Relaxed point defects in Y2SiAl (P21/m)

Each is one defect in a periodic cell, named by the atoms that it adds and removes. Nearby atoms may have rearranged, and its site needn't be the most stable one. Unless it was free, the lattice is the bulk crystal's, which may come from another functional.

One Y vacancy (Al12Si12Y23), relaxed in PBEsol:
47
Lattice="5.7833 -7.8877 0.0109 -2.5623 -7.8877 7.9953 -11.5667 -7.8877 -0.0218" pbc="T T T"
Y -4.335 -12.83 0.517
Y -10.112 -8.874 0.5
Y -4.301 -8.863 0.53
Y 1.379 -8.818 0.469
Y 1.395 -4.965 0.48
Y -4.302 -4.94 0.519
Si -7.162 -12.822 1.655
Si -1.351 -12.823 1.699
Si -7.132 -8.897 1.682
Si -1.392 -8.907 1.703
Si 4.412 -8.859 1.68
Si -1.376 -4.872 1.703
Al -8.656 -14.788 2.246
Al -2.834 -14.804 2.312
Al -8.633 -10.856 2.27
Al -2.843 -10.876 2.311
Al 2.928 -10.804 2.285
Al -2.774 -6.889 2.253
Y -5.663 -6.913 3.341
Y -5.736 -14.788 3.357
Y -5.706 -10.915 3.392
Y -11.481 -10.804 3.387
Y 0.083 -10.817 3.371
Y 0.072 -6.889 3.411
Y -2.629 -16.752 4.622
Y -8.425 -16.74 4.599
Y -2.628 -12.866 4.636
Y -8.434 -12.829 4.592
Y 3.16 -12.791 4.594
Y -2.626 -8.873 4.588
Al -11.298 -12.811 5.696
Al 0.314 -12.791 5.676
Al -5.482 -8.903 5.671
Al 0.276 -8.873 5.709
Al -5.494 -16.695 5.762
Al -5.504 -12.883 5.764
Si -1.084 -14.79 6.23
Si -6.976 -18.708 6.312
Si -12.775 -14.787 6.286
Si -7.079 -14.789 6.293
Si -6.976 -10.854 6.3
Si -1.202 -10.859 6.298
Y -4.021 -18.777 7.484
Y -9.795 -18.731 7.459
Y -9.811 -14.791 7.476
Y 1.766 -14.792 7.459
Y -4.012 -10.806 7.468

One Al vacancy (Al11Si12Y24), relaxed in PBEsol:
47
Lattice="5.7833 -7.8877 0.0109 -2.5623 -7.8877 7.9953 -11.5667 -7.8877 -0.0218" pbc="T T T"
Y -4.346 -8.863 0.518
Y 1.458 -8.866 0.503
Y 1.446 -4.959 0.505
Y -4.337 -4.916 0.511
Y -4.284 -12.793 0.583
Y -10.079 -8.914 0.562
Si -7.123 -12.851 1.683
Si -1.336 -12.742 1.683
Si -7.142 -8.943 1.666
Si 4.448 -8.889 1.699
Si -1.357 -8.836 1.679
Si -1.364 -4.926 1.672
Al -8.62 -14.806 2.28
Al -8.621 -10.908 2.27
Al -2.822 -10.79 2.287
Al 2.949 -10.843 2.297
Al -2.85 -6.891 2.293
Y -5.77 -6.902 3.299
Y -5.73 -14.809 3.39
Y -11.489 -10.877 3.384
Y -5.707 -10.847 3.371
Y 0.087 -10.815 3.392
Y 0.078 -6.889 3.403
Y -2.663 -16.787 4.535
Y -2.653 -12.784 4.54
Y -8.428 -16.77 4.609
Y -8.435 -12.842 4.605
Y 3.148 -12.826 4.626
Y -2.635 -8.843 4.619
Al -5.508 -16.766 5.69
Al -11.283 -12.834 5.722
Al -5.51 -12.82 5.674
Al 0.267 -12.837 5.682
Al -5.515 -8.854 5.662
Al 0.281 -8.859 5.738
Si -1.254 -14.791 6.246
Si -6.985 -18.745 6.326
Si -7.003 -14.791 6.3
Si -6.996 -10.836 6.27
Si -1.21 -10.847 6.313
Si -12.766 -14.79 6.379
Y -4.023 -14.78 7.448
Y -9.8 -18.764 7.46
Y -4.011 -18.718 7.471
Y 1.776 -14.801 7.488
Y -4.026 -10.837 7.454
Y -9.806 -14.789 7.567

One Si vacancy (Al12Si11Y24), relaxed in PBEsol:
47
Lattice="5.7833 -7.8877 0.0109 -2.5623 -7.8877 7.9953 -11.5667 -7.8877 -0.0218" pbc="T T T"
Y -4.33 -12.81 0.512
Y -10.117 -8.874 0.498
Y -4.32 -8.903 0.546
Y 1.46 -8.884 0.534
Y -4.327 -4.906 0.535
Y 1.464 -4.921 0.536
Si -7.146 -12.811 1.644
Si -1.349 -12.815 1.671
Si -7.128 -8.875 1.665
Si -1.345 -8.879 1.696
Si 4.422 -8.881 1.665
Si -1.339 -4.924 1.7
Al -8.613 -14.79 2.292
Al -2.836 -14.79 2.281
Al -2.836 -10.856 2.298
Al -8.623 -10.83 2.268
Al 2.947 -10.848 2.298
Al -2.838 -6.898 2.272
Y -5.686 -14.787 3.32
Y -5.713 -10.868 3.39
Y 0.082 -10.852 3.401
Y -11.489 -10.816 3.385
Y -5.696 -6.906 3.376
Y 0.087 -6.901 3.392
Y -8.431 -16.779 4.575
Y -2.645 -16.759 4.61
Y -8.442 -12.771 4.564
Y -2.645 -12.829 4.614
Y 3.148 -12.813 4.613
Y -2.636 -8.883 4.601
Al -5.522 -16.708 5.702
Al -5.533 -12.876 5.699
Al -11.287 -12.81 5.69
Al 0.283 -12.82 5.706
Al -5.505 -8.885 5.693
Al 0.281 -8.868 5.711
Si -6.989 -18.713 6.307
Si -12.779 -14.786 6.298
Si -1.195 -14.793 6.329
Si -6.986 -10.86 6.305
Si -1.203 -10.851 6.314
Y -9.8 -18.72 7.447
Y -4.034 -18.713 7.464
Y -9.84 -14.786 7.473
Y -3.964 -14.789 7.496
Y 1.766 -14.794 7.474
Y -4.035 -10.881 7.459
